Relaxed point defects in BeGeAsP (Cc)

Each is one defect in a periodic cell, named by the atoms that it adds and removes. Nearby atoms may have rearranged, and its site needn't be the most stable one. Unless it was free, the lattice is the bulk crystal's, which may come from another functional.

V in place of one Be atom (As12Be11Ge12P12V, charge +3, atomic moments summing to 1.8 μB), relaxed in r2SCAN:
48
Lattice="3.7375 -7.4854 -5.3055 3.7471 -7.4854 5.305 -7.4846 -7.4854 0.0005" pbc="T T T"
As -0.034 -12.048 -3.981
P 0.139 -8.533 -3.972
P -3.596 -12.126 -3.879
As 3.677 -8.442 -3.883
Ge -1.753 -15.866 -2.618
Be -1.849 -12.203 -2.614
Ge 1.959 -12.122 -2.633
Be 1.8 -8.522 -2.614
Ge -1.785 -8.374 -2.649
Ge 1.916 -4.622 -2.608
As -1.903 -17.906 -1.339
As 1.826 -14.176 -1.35
P -1.706 -13.931 -1.327
As -1.921 -10.404 -1.323
P -5.465 -10.192 -1.303
P 2.037 -10.211 -1.312
As 1.83 -6.692 -1.332
P -1.674 -6.454 -1.343
V 0.041 -21.463 0.002
Ge 0.101 -17.765 -0.013
Be 3.742 -17.703 -0.004
Ge -3.657 -14.067 0.012
Ge 3.796 -14.084 0.024
Be -0.026 -13.942 0.002
Ge 0.089 -10.332 -0.004
Be -3.758 -10.208 0.002
Be 3.74 -10.226 -0.005
Ge -3.575 -6.577 0.015
Be -0.015 -6.481 -0.001
Ge 0.07 -2.882 -0.018
As -0.044 -15.767 1.316
P 0.176 -12.25 1.303
As 3.691 -12.056 1.315
As -3.777 -12.04 1.309
P -3.573 -8.517 1.319
P 3.912 -8.534 1.307
As -0.045 -8.317 1.29
P 0.159 -4.795 1.309
Be -1.881 -16.022 2.62
Be 1.867 -12.237 2.636
Ge -1.749 -12.086 2.616
Ge 1.95 -8.427 2.611
Be 1.847 -4.712 2.621
Be -1.889 -8.506 2.657
As -1.758 -14.146 3.873
P 1.924 -6.481 3.88
As 1.812 -10.435 3.957
P -1.689 -10.2 3.977

V in place of one Be atom (As12Be11Ge12P12V, charge +1, atomic moments summing to 1.8 μB), relaxed in r2SCAN:
48
Lattice="3.7375 -7.4854 -5.3055 3.7471 -7.4854 5.305 -7.4846 -7.4854 0.0005" pbc="T T T"
As -0.05 -12.05 -3.98
P 0.137 -8.519 -3.985
P -3.596 -12.119 -3.89
As 3.68 -8.459 -3.895
Ge 1.971 -12.121 -2.65
Ge -1.779 -8.383 -2.653
Ge -1.738 -15.866 -2.622
Be -1.826 -12.221 -2.62
Be 1.816 -8.503 -2.627
Ge 1.923 -4.628 -2.622
As -1.921 -17.893 -1.336
As 1.794 -14.145 -1.342
P -1.727 -13.932 -1.313
As -1.921 -10.394 -1.33
P -5.47 -10.193 -1.306
P 2.024 -10.202 -1.315
As 1.82 -6.666 -1.337
P -1.679 -6.459 -1.334
V 0.05 -21.472 0.007
Ge 0.099 -17.76 -0.017
Be 3.75 -17.724 0.002
Ge -3.646 -14.073 -0.001
Ge 3.785 -14.075 0.016
Be -0.005 -13.956 -0.001
Ge 0.1 -10.326 -0.007
Be -3.736 -10.234 0
Be 3.751 -10.229 -0.004
Ge -3.567 -6.588 0.018
Be 0.022 -6.509 -0.005
Ge 0.083 -2.905 -0.025
As -0.059 -15.765 1.323
P 0.161 -12.244 1.311
As -3.805 -12.05 1.313
As 3.674 -12.046 1.318
P -3.578 -8.52 1.326
P 3.897 -8.514 1.315
As -0.07 -8.321 1.308
P 0.147 -4.802 1.319
Be -1.864 -16.029 2.621
Be 1.872 -12.246 2.647
Ge -1.763 -12.076 2.612
Ge 1.955 -8.423 2.608
Be 1.872 -4.719 2.62
Be -1.858 -8.498 2.653
As -1.757 -14.141 3.873
P 1.913 -6.471 3.904
As 1.808 -10.416 3.956
P -1.707 -10.193 3.99

V in place of one Be atom (As12Be11Ge12P12V, charge -1, atomic moments summing to 2.8 μB), relaxed in r2SCAN:
48
Lattice="3.7375 -7.4854 -5.3055 3.7471 -7.4854 5.305 -7.4846 -7.4854 0.0005" pbc="T T T"
As -0.062 -12.064 -3.995
P 0.144 -8.524 -3.991
As 3.648 -8.349 -3.912
P -3.557 -12.104 -3.804
Ge 1.962 -12.139 -2.661
Ge -1.766 -8.384 -2.656
Ge -1.778 -15.885 -2.642
Be -1.813 -12.221 -2.595
Be 1.837 -8.506 -2.63
Ge 1.943 -4.604 -2.613
As 1.745 -14.163 -1.35
As -1.899 -17.91 -1.319
P -1.723 -13.95 -1.307
As -1.918 -10.399 -1.32
P -5.503 -10.163 -1.277
P 2.023 -10.211 -1.322
As 1.805 -6.666 -1.338
P -1.647 -6.454 -1.337
V 0.018 -21.338 -0.032
Ge 0.131 -17.798 0.018
Be 3.752 -17.728 -0.01
Ge -3.651 -14.077 -0.008
Ge 3.782 -14.089 -0.022
Be -0.012 -13.958 0.004
Ge 0.1 -10.325 -0.005
Be -3.749 -10.229 -0.001
Be 3.759 -10.242 -0.008
Ge -3.587 -6.593 -0.033
Be 0.037 -6.507 0.008
Ge 0.073 -2.834 0.035
As -0.046 -15.775 1.311
P 0.177 -12.241 1.308
As -3.795 -12.051 1.318
As 3.695 -12.063 1.303
P -3.594 -8.512 1.318
P 3.891 -8.521 1.318
As -0.076 -8.329 1.307
P 0.154 -4.79 1.317
Be -1.849 -16.034 2.61
Be 1.905 -12.243 2.639
Ge -1.742 -12.126 2.626
Be -1.876 -8.513 2.645
Ge 1.942 -8.407 2.62
Be 1.87 -4.745 2.631
As -1.781 -14.201 3.863
P 1.894 -6.493 3.901
As 1.823 -10.412 3.959
P -1.707 -10.212 3.974

V in place of one Be atom (As12Be11Ge12P12V, charge -3, atomic moments summing to 2.8 μB), relaxed in r2SCAN:
48
Lattice="3.7375 -7.4854 -5.3055 3.7471 -7.4854 5.305 -7.4846 -7.4854 0.0005" pbc="T T T"
As -0.084 -12.055 -4.007
P 0.152 -8.535 -3.997
As 3.659 -8.321 -3.899
P -3.564 -12.141 -3.773
Ge 1.95 -12.155 -2.665
Ge -1.77 -8.368 -2.665
Ge -1.781 -15.895 -2.611
Be -1.815 -12.223 -2.589
Be 1.842 -8.516 -2.638
Ge 1.942 -4.607 -2.574
As 1.752 -14.185 -1.355
P -1.637 -6.429 -1.35
As -1.908 -17.949 -1.31
P -1.706 -13.934 -1.301
As -1.92 -10.397 -1.332
P 2.022 -10.209 -1.332
P -5.49 -10.125 -1.274
As 1.791 -6.703 -1.336
V 0.025 -21.332 -0.019
Ge 0.126 -17.875 0.027
Be 3.746 -17.724 -0.015
Ge -3.649 -14.072 0.001
Ge 3.815 -14.075 -0.022
Be 0.001 -13.944 0.004
Ge 0.103 -10.315 0.003
Be -3.741 -10.22 -0.003
Be 3.751 -10.25 -0.013
Ge -3.611 -6.617 -0.045
Be 0.027 -6.508 0.003
Ge 0.076 -2.823 0.045
As -0.042 -15.764 1.274
P 0.183 -12.235 1.302
As -3.802 -12.025 1.312
As 3.695 -12.043 1.312
P -3.595 -8.528 1.33
P 3.894 -8.541 1.305
As -0.079 -8.311 1.316
P 0.148 -4.799 1.298
Be -1.834 -16.046 2.578
Be 1.911 -12.23 2.631
Be -1.879 -8.527 2.648
Ge 1.953 -8.372 2.644
Be 1.858 -4.726 2.602
Ge -1.755 -12.15 2.654
As -1.837 -14.259 3.856
P 1.945 -6.407 3.892
As 1.819 -10.407 3.953
P -1.71 -10.207 3.981

V in place of one Be atom (As12Be11Ge12P12V, charge -2, atomic moments summing to 2.4 μB), relaxed in r2SCAN:
48
Lattice="3.7375 -7.4854 -5.3055 3.7471 -7.4854 5.305 -7.4846 -7.4854 0.0005" pbc="T T T"
As -0.074 -12.051 -3.997
P 0.148 -8.536 -3.989
As 3.637 -8.304 -3.893
P -3.559 -12.172 -3.81
Ge 1.957 -12.146 -2.66
Ge -1.765 -8.376 -2.653
Ge -1.776 -15.883 -2.628
Be -1.818 -12.225 -2.595
Be 1.83 -8.506 -2.624
Ge 1.941 -4.606 -2.597
As 1.746 -14.171 -1.352
As -1.901 -17.925 -1.321
P -1.711 -13.938 -1.295
As -1.92 -10.4 -1.325
P 2.021 -10.207 -1.324
P -5.495 -10.139 -1.276
As 1.8 -6.681 -1.333
P -1.634 -6.439 -1.34
V 0.029 -21.363 -0.058
Ge 0.138 -17.819 0.033
Be 3.749 -17.726 -0.011
Ge -3.648 -14.072 0.001
Ge 3.792 -14.082 -0.014
Be -0.003 -13.954 0.007
Ge 0.099 -10.328 0.001
Be -3.747 -10.218 -0.005
Be 3.756 -10.242 -0.018
Ge -3.597 -6.594 -0.042
Be 0.037 -6.506 0.009
Ge 0.08 -2.819 0.055
As -0.046 -15.772 1.302
P 0.182 -12.243 1.311
As -3.801 -12.032 1.31
As 3.693 -12.045 1.3
P -3.593 -8.516 1.318
P 3.892 -8.533 1.307
As -0.083 -8.321 1.306
P 0.156 -4.801 1.314
Be -1.849 -16.049 2.59
Be 1.912 -12.236 2.636
Ge -1.748 -12.12 2.64
Be -1.882 -8.51 2.644
Ge 1.944 -8.411 2.624
Be 1.869 -4.741 2.623
As -1.808 -14.236 3.842
P 1.908 -6.479 3.893
As 1.823 -10.418 3.962
P -1.702 -10.189 3.976

V in place of one Be atom (As12Be11Ge12P12V, atomic moments summing to 2.4 μB), relaxed in r2SCAN:
48
Lattice="3.7375 -7.4854 -5.3055 3.7471 -7.4854 5.305 -7.4846 -7.4854 0.0005" pbc="T T T"
As -0.052 -12.055 -3.986
P 0.147 -8.526 -3.986
As 3.68 -8.393 -3.94
P -3.537 -12.013 -3.779
Ge 1.974 -12.132 -2.664
Ge -1.773 -8.385 -2.659
Ge -1.766 -15.885 -2.637
Be -1.784 -12.211 -2.577
Be 1.851 -8.51 -2.642
Ge 1.939 -4.618 -2.607
As 1.788 -14.153 -1.352
As -1.911 -17.913 -1.333
P -1.723 -13.952 -1.311
As -1.904 -10.39 -1.316
P -5.484 -10.182 -1.297
P 2.027 -10.211 -1.323
As 1.817 -6.673 -1.338
P -1.693 -6.467 -1.328
Ge 0.113 -17.75 -0.006
Be 3.754 -17.729 -0.008
Ge -3.646 -14.079 -0.002
Ge 3.796 -14.096 -0.014
Be 0.001 -13.954 -0.001
Ge 0.107 -10.325 -0.001
Be -3.737 -10.237 -0.002
Be 3.758 -10.243 -0.01
Ge -3.616 -6.593 -0.009
Be 0.019 -6.511 -0.006
Ge 0.079 -2.873 -0.001
V -0.045 -21.307 0.056
As -0.053 -15.751 1.318
P 0.171 -12.246 1.31
As -3.795 -12.055 1.315
As 3.693 -12.066 1.309
P -3.591 -8.519 1.323
P 3.897 -8.526 1.311
As -0.076 -8.327 1.296
P 0.153 -4.799 1.31
Be -1.856 -16.016 2.622
Be 1.891 -12.258 2.643
Ge -1.75 -12.117 2.626
Be -1.863 -8.511 2.642
Ge 1.939 -8.443 2.59
Be 1.873 -4.75 2.617
As -1.847 -14.172 3.9
P 1.905 -6.522 3.863
As 1.815 -10.426 3.953
P -1.707 -10.206 3.977

V in place of one Be atom (As12Be11Ge12P12V, charge +2, atomic moments summing to 1.1 μB), loosely relaxed in r2SCAN:
48
Lattice="3.7375 -7.4854 -5.3055 3.7471 -7.4854 5.305 -7.4846 -7.4854 0.0005" pbc="T T T"
As -0.041 -12.048 -3.978
P 0.137 -8.526 -3.977
P -3.597 -12.131 -3.886
As 3.679 -8.44 -3.894
Ge -1.785 -8.377 -2.655
Ge -1.748 -15.864 -2.623
Be -1.831 -12.21 -2.617
Ge 1.966 -12.119 -2.641
Be 1.807 -8.515 -2.62
Ge 1.919 -4.628 -2.614
As -1.911 -17.896 -1.339
As 1.816 -14.16 -1.348
P -1.716 -13.929 -1.32
As -1.923 -10.394 -1.326
P -5.471 -10.196 -1.302
P 2.03 -10.206 -1.31
As 1.824 -6.682 -1.334
P -1.679 -6.456 -1.34
V 0.038 -21.465 0
Ge 0.099 -17.765 -0.014
Be 3.749 -17.718 -0.001
Ge -3.651 -14.071 0.007
Ge 3.793 -14.08 0.022
Be -0.014 -13.951 0.002
Ge 0.093 -10.329 -0.004
Be -3.746 -10.219 0.002
Be 3.752 -10.231 -0.007
Ge -3.572 -6.581 0.016
Be 0 -6.495 -0.002
Ge 0.072 -2.889 -0.022
As -0.057 -15.768 1.322
P 0.168 -12.247 1.307
As 3.681 -12.052 1.317
As -3.79 -12.042 1.312
P -3.575 -8.514 1.325
P 3.904 -8.526 1.311
As -0.057 -8.318 1.299
P 0.154 -4.793 1.314
Be -1.875 -16.03 2.622
Be 1.871 -12.245 2.639
Ge -1.753 -12.084 2.616
Ge 1.953 -8.428 2.608
Be 1.866 -4.709 2.615
Be -1.866 -8.506 2.655
As -1.765 -14.142 3.88
P 1.921 -6.478 3.889
As 1.807 -10.427 3.955
P -1.699 -10.198 3.986

V in place of one Be atom (As12Be11Ge12P12V, charge +1, atomic moments summing to 1.8 μB), loosely relaxed in HSE06:
48
Lattice="3.7375 -7.4854 -5.3055 3.7471 -7.4854 5.305 -7.4846 -7.4854 0.0005" pbc="T T T"
As -0.056 -12.046 -3.981
P 0.137 -8.519 -3.985
P -3.601 -12.095 -3.876
As 3.685 -8.471 -3.891
Ge -1.732 -15.878 -2.612
Be -1.827 -12.215 -2.617
Ge 1.966 -12.139 -2.647
Be 1.821 -8.497 -2.628
Ge -1.778 -8.39 -2.649
Ge 1.916 -4.635 -2.613
As -1.927 -17.898 -1.323
As 1.788 -14.151 -1.329
P -1.725 -13.933 -1.321
As -1.916 -10.395 -1.323
P -5.461 -10.191 -1.313
P 2.021 -10.205 -1.33
As 1.822 -6.669 -1.327
P -1.676 -6.458 -1.34
V 0.036 -21.461 0.013
Ge 0.11 -17.757 -0.029
Be 3.75 -17.723 0
Ge -3.637 -14.07 -0.004
Ge 3.79 -14.076 0.016
Be -0.012 -13.96 0.004
Ge 0.111 -10.328 -0.009
Be -3.733 -10.239 0.001
Be 3.739 -10.223 -0.005
Ge -3.558 -6.583 0.018
Be 0.02 -6.508 -0.003
Ge 0.096 -2.909 -0.033
As -0.06 -15.769 1.324
P 0.161 -12.243 1.311
As -3.804 -12.053 1.315
As 3.673 -12.04 1.312
P -3.582 -8.519 1.321
P 3.891 -8.508 1.316
As -0.076 -8.321 1.302
P 0.144 -4.798 1.32
Be -1.865 -16.022 2.619
Be 1.877 -12.24 2.646
Ge -1.762 -12.082 2.615
Ge 1.946 -8.432 2.607
Be 1.87 -4.714 2.619
Be -1.86 -8.491 2.651
As -1.755 -14.143 3.878
P 1.899 -6.473 3.886
As 1.81 -10.417 3.962
P -1.699 -10.191 3.979

V in place of one Be atom (As12Be11Ge12P12V, atomic moments summing to 2.4 μB), relaxed in HSE06:
48
Lattice="3.7375 -7.4854 -5.3055 3.7471 -7.4854 5.305 -7.4846 -7.4854 0.0005" pbc="T T T"
As -0.051 -12.055 -3.99
P 0.148 -8.526 -3.989
As 3.677 -8.407 -3.921
P -3.53 -12.004 -3.764
Ge 1.975 -12.132 -2.665
Ge -1.771 -8.39 -2.659
Ge -1.763 -15.891 -2.636
Be -1.777 -12.21 -2.573
Be 1.853 -8.51 -2.638
Ge 1.943 -4.611 -2.605
As -1.905 -17.914 -1.328
As 1.778 -14.151 -1.349
P -1.727 -13.957 -1.311
As -1.901 -10.394 -1.314
P -5.485 -10.179 -1.293
P 2.024 -10.21 -1.322
As 1.82 -6.668 -1.339
P -1.691 -6.468 -1.33
Ge 0.119 -17.753 0
Be 3.756 -17.73 -0.01
Ge -3.646 -14.079 -0.001
Ge 3.793 -14.097 -0.019
Be -0.004 -13.954 0.001
Ge 0.108 -10.327 -0.003
Be -3.734 -10.241 -0.001
Be 3.76 -10.241 -0.012
Ge -3.613 -6.592 -0.014
Be 0.021 -6.511 -0.007
Ge 0.078 -2.868 0.002
V -0.062 -21.31 0.057
As -0.055 -15.748 1.318
P 0.169 -12.244 1.31
As -3.793 -12.058 1.317
As 3.696 -12.063 1.305
P -3.589 -8.519 1.319
P 3.897 -8.525 1.312
As -0.077 -8.328 1.291
P 0.154 -4.794 1.305
Be -1.853 -16.008 2.625
Be 1.895 -12.257 2.641
Ge -1.75 -12.121 2.629
Be -1.863 -8.506 2.643
Ge 1.936 -8.451 2.584
Be 1.87 -4.748 2.614
P 1.877 -6.527 3.839
As -1.84 -14.17 3.899
As 1.816 -10.427 3.951
P -1.704 -10.206 3.976

V in place of one Be atom (As12Be11Ge12P12V, charge -1, atomic moments summing to 2.9 μB), loosely relaxed in HSE06:
48
Lattice="3.7375 -7.4854 -5.3055 3.7471 -7.4854 5.305 -7.4846 -7.4854 0.0005" pbc="T T T"
As -0.063 -12.062 -3.993
P 0.138 -8.521 -3.989
As 3.645 -8.363 -3.901
P -3.555 -12.1 -3.799
Ge 1.962 -12.154 -2.652
Ge -1.78 -15.901 -2.639
Be -1.814 -12.214 -2.591
Be 1.837 -8.501 -2.627
Ge -1.77 -8.391 -2.647
Ge 1.949 -4.608 -2.614
As -1.899 -17.913 -1.306
As 1.747 -14.167 -1.332
P -1.724 -13.956 -1.319
As -1.913 -10.399 -1.31
P -5.497 -10.168 -1.285
P 2.02 -10.214 -1.331
As 1.815 -6.66 -1.332
P -1.648 -6.451 -1.341
V 0.014 -21.341 -0.043
Ge 0.139 -17.802 0.02
Be 3.744 -17.728 -0.008
Ge -3.64 -14.068 -0.008
Ge 3.793 -14.085 -0.022
Be -0.02 -13.96 0.005
Ge 0.112 -10.319 -0.006
Be -3.749 -10.234 0.003
Be 3.751 -10.238 -0.007
Ge -3.579 -6.59 -0.034
Be 0.037 -6.505 0.003
Ge 0.08 -2.833 0.031
As -0.048 -15.776 1.309
P 0.178 -12.235 1.303
As -3.797 -12.054 1.328
As 3.695 -12.056 1.304
P -3.597 -8.511 1.316
P 3.888 -8.511 1.315
As -0.078 -8.326 1.302
P 0.145 -4.784 1.311
Be -1.849 -16.029 2.609
Be 1.905 -12.233 2.641
Ge -1.736 -12.136 2.626
Be -1.877 -8.506 2.644
Ge 1.937 -8.42 2.618
Be 1.857 -4.737 2.627
As -1.767 -14.2 3.858
P 1.876 -6.495 3.874
As 1.819 -10.411 3.97
P -1.707 -10.215 3.964

V in place of one Be atom (As12Be11Ge12P12V, charge +3, atomic moments summing to 1.8 μB), relaxed in HSE06:
48
Lattice="3.7375 -7.4854 -5.3055 3.7471 -7.4854 5.305 -7.4846 -7.4854 0.0005" pbc="T T T"
As -0.041 -12.042 -3.985
P 0.143 -8.535 -3.975
P -3.592 -12.105 -3.868
As 3.676 -8.458 -3.872
Ge -1.749 -15.869 -2.612
Be -1.851 -12.205 -2.61
Ge 1.957 -12.126 -2.64
Be 1.802 -8.513 -2.614
Ge -1.779 -8.376 -2.648
Ge 1.916 -4.618 -2.61
As -1.901 -17.911 -1.336
As 1.816 -14.176 -1.345
P -1.707 -13.935 -1.322
As -1.915 -10.411 -1.325
P -5.461 -10.191 -1.304
P 2.033 -10.211 -1.323
As 1.828 -6.686 -1.331
P -1.675 -6.454 -1.341
V 0.039 -21.461 0.011
Ge 0.107 -17.762 -0.016
Be 3.744 -17.7 -0.008
Ge -3.665 -14.069 0.013
Ge 3.792 -14.083 0.026
Be -0.031 -13.943 0.006
Ge 0.091 -10.333 -0.002
Be -3.755 -10.217 -0.001
Be 3.731 -10.219 -0.009
Ge -3.576 -6.576 0.021
Be -0.016 -6.481 -0.003
Ge 0.075 -2.888 -0.016
As -0.041 -15.767 1.315
P 0.18 -12.253 1.302
As -3.773 -12.045 1.31
As 3.69 -12.048 1.309
P -3.573 -8.528 1.314
P 3.914 -8.534 1.309
As -0.048 -8.316 1.285
P 0.167 -4.802 1.308
Be -1.877 -16.016 2.62
Be 1.87 -12.231 2.638
Ge -1.746 -12.085 2.617
Ge 1.942 -8.423 2.609
Be 1.845 -4.719 2.626
Be -1.897 -8.498 2.657
As -1.75 -14.151 3.868
P 1.905 -6.482 3.877
As 1.817 -10.432 3.955
P -1.682 -10.196 3.969

V in place of one Be atom (As12Be11Ge12P12V, charge -3, atomic moments summing to 2.9 μB), loosely relaxed in HSE06:
48
Lattice="3.7375 -7.4854 -5.3055 3.7471 -7.4854 5.305 -7.4846 -7.4854 0.0005" pbc="T T T"
As -0.085 -12.042 -4.011
P 0.151 -8.528 -3.999
As 3.664 -8.332 -3.906
P -3.562 -12.128 -3.756
Ge 1.944 -12.169 -2.654
Ge -1.772 -8.381 -2.659
Ge -1.785 -15.906 -2.607
Be -1.809 -12.214 -2.584
Be 1.851 -8.513 -2.644
Ge 1.939 -4.609 -2.564
P -1.642 -6.432 -1.353
As -1.904 -17.954 -1.303
As 1.752 -14.193 -1.343
P -1.708 -13.937 -1.311
As -1.919 -10.4 -1.319
P 2.027 -10.208 -1.341
P -5.488 -10.118 -1.277
As 1.798 -6.707 -1.337
V 0.021 -21.317 -0.026
Ge 0.135 -17.88 0.024
Be 3.738 -17.715 -0.018
Ge -3.64 -14.071 0.004
Ge 3.821 -14.071 -0.024
Be -0.007 -13.947 0.005
Ge 0.114 -10.314 -0.002
Be -3.745 -10.219 0.001
Be 3.75 -10.246 -0.013
Ge -3.598 -6.608 -0.034
Be 0.027 -6.505 -0.004
Ge 0.082 -2.821 0.037
As -0.042 -15.772 1.268
P 0.173 -12.236 1.307
As -3.806 -12.021 1.314
As 3.695 -12.037 1.312
P -3.599 -8.527 1.332
P 3.889 -8.54 1.309
As -0.077 -8.307 1.309
P 0.137 -4.791 1.293
Be -1.831 -16.039 2.575
Be 1.91 -12.23 2.63
Be -1.876 -8.517 2.645
Be 1.85 -4.723 2.598
Ge -1.763 -12.163 2.662
Ge 1.947 -8.392 2.65
As -1.809 -14.263 3.857
P 1.926 -6.418 3.867
As 1.815 -10.417 3.962
P -1.712 -10.206 3.969

V in place of one Be atom (As12Be11Ge12P12V, charge -2, atomic moments summing to 3.2 μB), loosely relaxed in HSE06:
48
Lattice="3.7375 -7.4854 -5.3055 3.7471 -7.4854 5.305 -7.4846 -7.4854 0.0005" pbc="T T T"
As -0.069 -12.059 -4.006
P 0.145 -8.516 -3.995
As 3.669 -8.362 -3.917
P -3.552 -12.094 -3.768
Ge 1.953 -12.164 -2.654
Ge -1.775 -8.38 -2.662
Ge -1.784 -15.901 -2.619
Be -1.807 -12.209 -2.585
Be 1.854 -8.508 -2.643
Ge 1.949 -4.609 -2.594
As -1.905 -17.937 -1.304
As 1.748 -14.179 -1.336
P -1.718 -13.944 -1.318
As -1.913 -10.39 -1.317
P -5.49 -10.151 -1.284
P 2.023 -10.215 -1.34
As 1.807 -6.682 -1.336
P -1.651 -6.443 -1.348
V 0.004 -21.315 -0.012
Ge 0.128 -17.859 0.013
Be 3.741 -17.718 -0.015
Ge -3.64 -14.076 -0.005
Ge 3.81 -14.08 -0.032
Be -0.016 -13.948 0.007
Ge 0.113 -10.313 -0.006
Be -3.743 -10.229 0.003
Be 3.751 -10.246 -0.006
Ge -3.59 -6.608 -0.033
Be 0.029 -6.508 -0.003
Ge 0.082 -2.84 0.025
As -0.042 -15.772 1.278
P 0.167 -12.231 1.309
As 3.699 -12.057 1.311
As -3.802 -12.045 1.319
P -3.601 -8.518 1.329
P 3.887 -8.526 1.318
As -0.073 -8.317 1.31
P 0.136 -4.789 1.3
Be -1.832 -16.026 2.596
Ge -1.76 -12.161 2.649
Be 1.906 -12.23 2.634
Be -1.875 -8.516 2.647
Ge 1.945 -8.39 2.643
Be 1.851 -4.728 2.609
As -1.795 -14.23 3.879
P 1.909 -6.434 3.872
As 1.819 -10.404 3.964
P -1.715 -10.224 3.967
